Relaxed structures: Pm-3m TiRe(110) on Pm-3m TiRu(110)

1 cell of TiRe(110) on 1 of TiRu(110), with [001] along [001]; the film is strained by −1.1% and −1.1% in the plane and +1.3% along its normal. The learned potential PET-MAD placed the film on the substrate, for up to three pairs of terminations. DFT then relaxed up to 6 Å on each side of the interface, with the rest of the substrate held and the rest of the film rigid, and the same atoms of each slab alone.

The interface (6 Re, 6 Ru and 12 Ti atoms), relaxed in r2SCAN+rVV10:
24
Lattice="3.0636 0 0 0 4.3326 0 0 0 38.4" pbc="T T F"
Ti 0.006 2.167 7.191
Ru 1.541 4.33 7.358
Ti 0.004 4.332 9.32
Ru 1.534 2.165 9.386
Ti 3.062 2.166 11.531
Ru 1.533 4.332 11.556
Ru 1.531 2.166 13.69
Ti 3.062 4.332 13.702
Ru 1.531 4.332 15.834
Ti 3.063 2.164 15.876
Ru 1.531 2.164 17.986
Ti 3.063 4.33 18.044
Ti 3.062 2.164 20.207
Re 1.53 4.331 20.19
Re 1.529 2.165 22.408
Ti 3.061 4.331 22.396
Ti 3.061 2.164 24.619
Re 1.529 4.33 24.631
Re 1.53 2.164 26.833
Ti 3.061 4.331 26.842
Ti 0 2.163 29.01
Re 1.531 4.329 29.074
Re 1.531 2.159 31.154
Ti 0 4.329 31.238

The strained slab of Pm-3m TiRe(110) alone (6 Re and 6 Ti atoms), relaxed in r2SCAN+rVV10:
12
Lattice="3.0636 0 0 0 4.3326 0 0 0 25.6" pbc="T T F"
Ti 3.063 2.161 7.322
Re 1.532 4.327 7.285
Re 1.53 2.161 9.472
Ti 3.062 4.327 9.48
Ti 3.061 2.161 11.694
Re 1.529 4.327 11.692
Re 1.529 2.161 13.899
Ti 3.059 4.328 13.908
Ti 3.063 2.16 16.076
Re 1.53 4.326 16.14
Re 1.53 2.156 18.22
Ti 3.063 4.325 18.304
